Relaxed structures: I4/mmm VNi3(001) on Fm-3m TaN(100)

4 cells of VNi3(001) on 5 of TaN(100), with [010] along [01-3]; the film is strained by −0.4% and −0.4% in the plane and +0.5% along its normal. The learned potential PET-MAD placed the film on the substrate, for up to three pairs of terminations. DFT then relaxed up to 6 Å on each side of the interface, with the rest of the substrate held and the rest of the film rigid, and the same atoms of each slab alone.

The interface (30 N, 48 Ni, 30 Ta and 16 V atoms), relaxed in r2SCAN+rVV10:
124
Lattice="3.1032 6.2063 0 -6.2063 3.1032 0 0 0 40.32" pbc="T T F"
N -3.381 3.003 7.234
N -0.277 3.003 7.234
N -3.381 6.106 7.234
N -0.277 6.106 7.234
N 2.826 6.106 7.234
Ta -1.831 1.448 7.595
Ta -4.934 4.551 7.595
Ta -1.831 4.551 7.595
Ta 1.272 4.551 7.595
Ta -1.831 7.654 7.595
Ta -3.341 3.025 9.521
Ta -0.238 3.025 9.521
Ta -3.341 6.128 9.521
Ta -0.238 6.128 9.521
Ta 2.865 6.128 9.521
N -1.789 1.476 9.772
N -4.892 4.58 9.772
N -1.789 4.58 9.772
N 1.314 4.58 9.772
N -1.789 7.683 9.772
N -3.404 3.011 11.775
N -0.301 3.011 11.775
N -3.404 6.114 11.775
N -0.301 6.114 11.775
N 2.802 6.114 11.775
Ta -1.844 1.462 11.987
Ta -4.947 4.565 11.987
Ta -1.844 4.565 11.987
Ta 1.259 4.565 11.987
Ta -1.844 7.668 11.987
Ta -6.168 3.174 13.959
Ta -3.059 3.169 13.966
Ta 0.041 3.161 13.988
Ta 0.043 6.242 13.966
Ta -3.073 6.261 13.965
N -1.544 1.597 14.321
N -4.64 4.698 14.326
N -1.542 4.708 14.331
N 1.576 4.706 14.331
N -1.537 7.807 14.272
N 0.017 0.035 16.238
N -3.126 3.059 16.245
N -0.096 6.206 16.236
N -3.182 6.273 16.227
N -0.046 3.131 16.271
Ta -1.63 7.744 16.436
Ta -1.605 1.522 16.521
Ta -4.666 4.659 16.528
Ta -1.647 4.676 16.525
Ta 1.495 4.708 16.521
Ta -3.073 6.014 18.545
Ta 0.181 6.272 18.546
N -1.576 7.784 18.495
Ta -0.01 3.1 18.601
Ta -3.184 3.334 18.55
Ta 2.86 6.178 18.553
N -1.667 1.776 18.717
N 1.615 4.468 18.719
N -4.881 4.574 18.737
N -1.366 4.745 18.711
Ni -1.58 7.76 20.386
V -2.157 2.212 20.724
V -5.348 4.068 20.742
V -0.931 5.233 20.721
V -4.106 7.109 20.725
Ni -3.136 4.658 20.921
Ni 1.517 6.212 20.919
Ni -0.028 3.106 21.085
Ni -3.914 3.057 22.507
Ni -2.355 6.258 22.503
Ni -0.084 6.991 22.503
Ni -3.086 8.532 22.506
Ni -0.805 1.523 22.664
Ni -1.615 3.879 22.66
Ni 0.74 4.692 22.661
Ni -4.652 5.436 22.663
Ni -2.386 2.309 24.365
V -0.033 3.107 24.397
Ni -5.442 3.855 24.365
V -3.135 4.656 24.376
Ni -0.828 5.459 24.364
V 1.519 6.209 24.375
Ni -3.885 7.004 24.365
V -1.584 7.759 24.37
Ni -0.808 1.553 26.161
Ni -3.911 3.104 26.161
Ni -1.584 3.88 26.161
Ni 0.743 4.656 26.161
Ni -4.687 5.432 26.161
Ni -2.36 6.208 26.161
Ni -0.032 6.984 26.161
Ni -3.136 8.535 26.161
V -2.36 2.329 27.947
Ni -0.033 3.105 27.947
V -5.463 3.88 27.947
Ni -3.136 4.656 27.947
V -0.808 5.432 27.947
Ni 1.519 6.208 27.947
V -3.911 6.984 27.947
Ni -1.584 7.759 27.947
Ni -0.808 1.552 29.709
Ni -3.911 3.104 29.709
Ni -1.583 3.88 29.71
Ni 0.744 4.655 29.709
Ni -4.687 5.431 29.71
Ni -2.359 6.207 29.709
Ni -0.032 6.983 29.71
Ni -3.135 8.534 29.71
Ni -2.36 2.329 31.503
V -0.032 3.105 31.511
Ni -5.463 3.881 31.503
V -3.135 4.657 31.511
Ni -0.808 5.432 31.503
V 1.52 6.208 31.511
Ni -3.911 6.984 31.503
V -1.583 7.76 31.511
Ni -0.807 1.553 33.168
Ni -3.91 3.104 33.168
Ni -1.581 3.88 33.167
Ni 0.745 4.656 33.168
Ni -4.684 5.432 33.167
Ni -2.358 6.207 33.168
Ni -0.03 6.983 33.167
Ni -3.133 8.535 33.167

The strained slab of I4/mmm VNi3(001) alone (48 Ni and 16 V atoms), relaxed in r2SCAN+rVV10:
64
Lattice="3.1032 6.2063 0 -6.2063 3.1032 0 0 0 25.6" pbc="T T F"
V -2.52 2.306 6.57
V -5.623 3.858 6.57
V -0.968 5.409 6.57
V -4.071 6.961 6.57
Ni -0.193 3.082 6.677
Ni -3.296 4.633 6.677
Ni 1.359 6.185 6.677
Ni -1.744 7.737 6.677
Ni -0.968 1.53 8.382
Ni -4.072 3.082 8.382
Ni -1.744 3.857 8.382
Ni 0.583 4.633 8.382
Ni -4.847 5.409 8.382
Ni -2.52 6.185 8.382
Ni -0.193 6.961 8.382
Ni -3.296 8.512 8.382
Ni -2.52 2.306 10.171
V -0.193 3.082 10.193
Ni -5.623 3.857 10.171
V -3.296 4.633 10.193
Ni -0.968 5.409 10.171
V 1.359 6.185 10.193
Ni -4.071 6.961 10.171
V -1.744 7.736 10.193
Ni -0.968 1.53 11.965
Ni -4.072 3.082 11.965
Ni -1.744 3.857 11.965
Ni 0.583 4.633 11.965
Ni -4.847 5.409 11.965
Ni -2.52 6.185 11.965
Ni -0.193 6.961 11.965
Ni -3.296 8.512 11.965
V -2.52 2.306 13.752
Ni -0.193 3.082 13.752
V -5.623 3.857 13.752
Ni -3.296 4.633 13.752
V -0.968 5.409 13.752
Ni 1.359 6.185 13.752
V -4.072 6.961 13.752
Ni -1.744 7.736 13.752
Ni -0.968 1.529 15.514
Ni -4.071 3.081 15.514
Ni -1.744 3.857 15.515
Ni 0.584 4.632 15.514
Ni -4.847 5.408 15.515
Ni -2.519 6.184 15.514
Ni -0.192 6.96 15.515
Ni -3.295 8.511 15.515
Ni -2.52 2.306 17.308
V -0.192 3.082 17.316
Ni -5.623 3.858 17.308
V -3.295 4.634 17.316
Ni -0.968 5.409 17.308
V 1.36 6.185 17.316
Ni -4.071 6.961 17.308
V -1.743 7.737 17.316
Ni -0.967 1.53 18.972
Ni -4.07 3.081 18.972
Ni -1.741 3.857 18.972
Ni 0.585 4.633 18.972
Ni -4.845 5.409 18.972
Ni -2.518 6.184 18.972
Ni -0.19 6.96 18.972
Ni -3.293 8.512 18.972

The interface (30 N, 48 Ni, 30 Ta and 16 V atoms), relaxed in r2SCAN+rVV10:
124
Lattice="3.1032 6.2063 0 -6.2063 3.1032 0 0 0 40.32" pbc="T T F"
N -3.381 3.003 7.096
N -0.277 3.003 7.096
N -3.381 6.106 7.096
N -0.277 6.106 7.096
N 2.826 6.106 7.096
Ta -1.831 1.448 7.457
Ta -4.934 4.551 7.457
Ta -1.831 4.551 7.457
Ta 1.272 4.551 7.457
Ta -1.831 7.654 7.457
Ta -3.341 3.025 9.383
Ta -0.238 3.025 9.383
Ta -3.341 6.128 9.383
Ta -0.238 6.128 9.383
Ta 2.865 6.128 9.383
N -1.789 1.476 9.634
N -4.892 4.58 9.634
N -1.789 4.58 9.634
N 1.314 4.58 9.634
N -1.789 7.683 9.634
N -3.404 3.011 11.637
N -0.301 3.011 11.637
N -3.404 6.114 11.637
N -0.301 6.114 11.637
N 2.802 6.114 11.637
Ta -1.844 1.462 11.849
Ta -4.947 4.565 11.849
Ta -1.844 4.565 11.849
Ta 1.259 4.565 11.849
Ta -1.844 7.668 11.849
Ta -0.245 6.235 13.755
Ta -3.174 3.081 13.861
N -4.929 4.584 13.906
Ta 2.838 5.971 13.854
N -1.723 1.378 14.038
N 1.111 4.579 13.983
N -1.772 4.78 14.018
Ta -3.356 6.284 14.11
N -1.646 7.792 14.073
Ta -0.39 3.052 14.233
Ta 1.346 4.53 16.125
Ta -4.913 4.658 16.105
N 2.837 6.166 16.13
Ta -1.753 1.598 16.158
Ta -1.797 4.532 16.16
N -0.261 6.171 16.197
Ta -1.934 7.639 16.151
N -3.39 3.011 16.26
N -3.329 6.076 16.431
N -0.222 3.088 16.503
N -4.939 4.53 18.226
N 1.36 4.661 18.236
N -1.755 1.446 18.261
N -1.838 7.741 18.26
N -1.798 4.599 18.352
Ta -3.332 2.995 18.723
Ta -0.265 6.2 18.709
Ta -0.189 3.137 18.83
Ta -3.396 6.066 18.816
Ta 2.856 6.156 18.829
Ni -1.79 4.596 20.629
Ni -0.996 2.219 20.934
Ni 1.32 3.046 20.919
Ni -4.11 3.809 20.894
Ni 0.535 5.386 20.884
Ni -2.572 6.977 20.923
Ni -0.231 7.702 20.886
Ni 2.871 6.15 21.085
V -2.552 3.07 22.64
Ni -0.251 3.848 22.622
Ni -3.317 5.352 22.623
V -1.019 6.127 22.636
V 0.532 1.525 22.719
V 2.104 4.568 22.717
Ni 1.268 6.918 22.681
Ni -1.736 8.48 22.68
Ni -1.014 2.281 24.447
Ni -1.785 4.599 24.443
Ni 2.87 6.15 24.45
Ni -2.556 6.917 24.447
Ni 1.319 3.047 24.453
Ni -4.104 3.83 24.452
Ni 0.534 5.368 24.453
Ni -0.233 7.702 24.454
Ni 0.543 1.496 26.245
Ni -2.56 3.048 26.245
V -0.233 3.823 26.245
Ni 2.094 4.599 26.245
V -3.336 5.375 26.245
Ni -1.009 6.151 26.245
V 1.319 6.927 26.245
V -1.785 8.478 26.245
Ni -1.009 2.272 28.032
Ni 1.318 3.048 28.032
Ni -4.112 3.823 28.032
Ni -1.785 4.599 28.032
Ni 0.543 5.375 28.032
Ni 2.87 6.151 28.032
Ni -2.56 6.927 28.032
Ni -0.233 7.702 28.032
V 0.541 1.497 29.794
V -2.562 3.049 29.794
Ni -0.232 3.825 29.807
V 2.093 4.601 29.794
Ni -3.335 5.377 29.807
V -1.01 6.152 29.794
Ni 1.32 6.929 29.807
Ni -1.783 8.48 29.807
Ni -1.007 2.272 31.597
Ni 1.319 3.049 31.598
Ni -4.111 3.824 31.597
Ni -1.784 4.6 31.598
Ni 0.544 5.375 31.597
Ni 2.871 6.152 31.598
Ni -2.559 6.927 31.597
Ni -0.232 7.703 31.598
Ni 0.545 1.499 33.317
Ni -2.558 3.051 33.317
Ni 2.096 4.603 33.317
Ni -1.007 6.154 33.317
V -0.231 3.827 33.37
V -3.334 5.378 33.37
V 1.321 6.93 33.37
V -1.783 8.481 33.37

The strained slab of I4/mmm VNi3(001) alone (48 Ni and 16 V atoms), relaxed in r2SCAN+rVV10:
64
Lattice="3.1032 6.2063 0 -6.2063 3.1032 0 0 0 25.6" pbc="T T F"
Ni -1.027 2.297 6.605
Ni 1.3 3.073 6.606
Ni -4.131 3.849 6.606
Ni -1.803 4.624 6.605
Ni 0.524 5.4 6.606
Ni 2.851 6.176 6.606
Ni -2.579 6.952 6.605
Ni -0.252 7.728 6.605
Ni -0.252 3.849 8.233
Ni -3.355 5.4 8.233
Ni 1.3 6.952 8.233
Ni -1.803 8.503 8.233
V 0.524 1.521 8.283
V -2.579 3.073 8.282
V 2.076 4.624 8.283
V -1.028 6.176 8.282
Ni -1.028 2.297 10.075
Ni 1.3 3.073 10.075
Ni -4.131 3.849 10.075
Ni -1.803 4.624 10.075
Ni 0.524 5.4 10.075
Ni 2.851 6.176 10.075
Ni -2.579 6.952 10.075
Ni -0.252 7.727 10.075
Ni 0.524 1.521 11.848
Ni -2.579 3.073 11.848
V -0.252 3.848 11.848
Ni 2.076 4.624 11.848
V -3.355 5.4 11.848
Ni -1.028 6.176 11.848
V 1.3 6.952 11.848
V -1.803 8.503 11.848
Ni -1.028 2.297 13.635
Ni 1.3 3.073 13.635
Ni -4.131 3.848 13.635
Ni -1.803 4.624 13.635
Ni 0.524 5.4 13.635
Ni 2.851 6.176 13.635
Ni -2.579 6.952 13.635
Ni -0.252 7.727 13.635
V 0.522 1.522 15.397
V -2.581 3.074 15.397
Ni -0.251 3.85 15.41
V 2.074 4.626 15.397
Ni -3.354 5.402 15.41
V -1.029 6.177 15.397
Ni 1.301 6.954 15.41
Ni -1.802 8.505 15.41
Ni -1.026 2.297 17.2
Ni 1.3 3.074 17.201
Ni -4.129 3.849 17.2
Ni -1.803 4.625 17.201
Ni 0.525 5.4 17.2
Ni 2.852 6.177 17.201
Ni -2.578 6.952 17.2
Ni -0.251 7.728 17.201
Ni 0.526 1.524 18.92
Ni -2.577 3.076 18.92
Ni 2.078 4.628 18.92
Ni -1.026 6.179 18.92
V -0.25 3.852 18.972
V -3.353 5.403 18.972
V 1.302 6.955 18.972
V -1.801 8.506 18.972
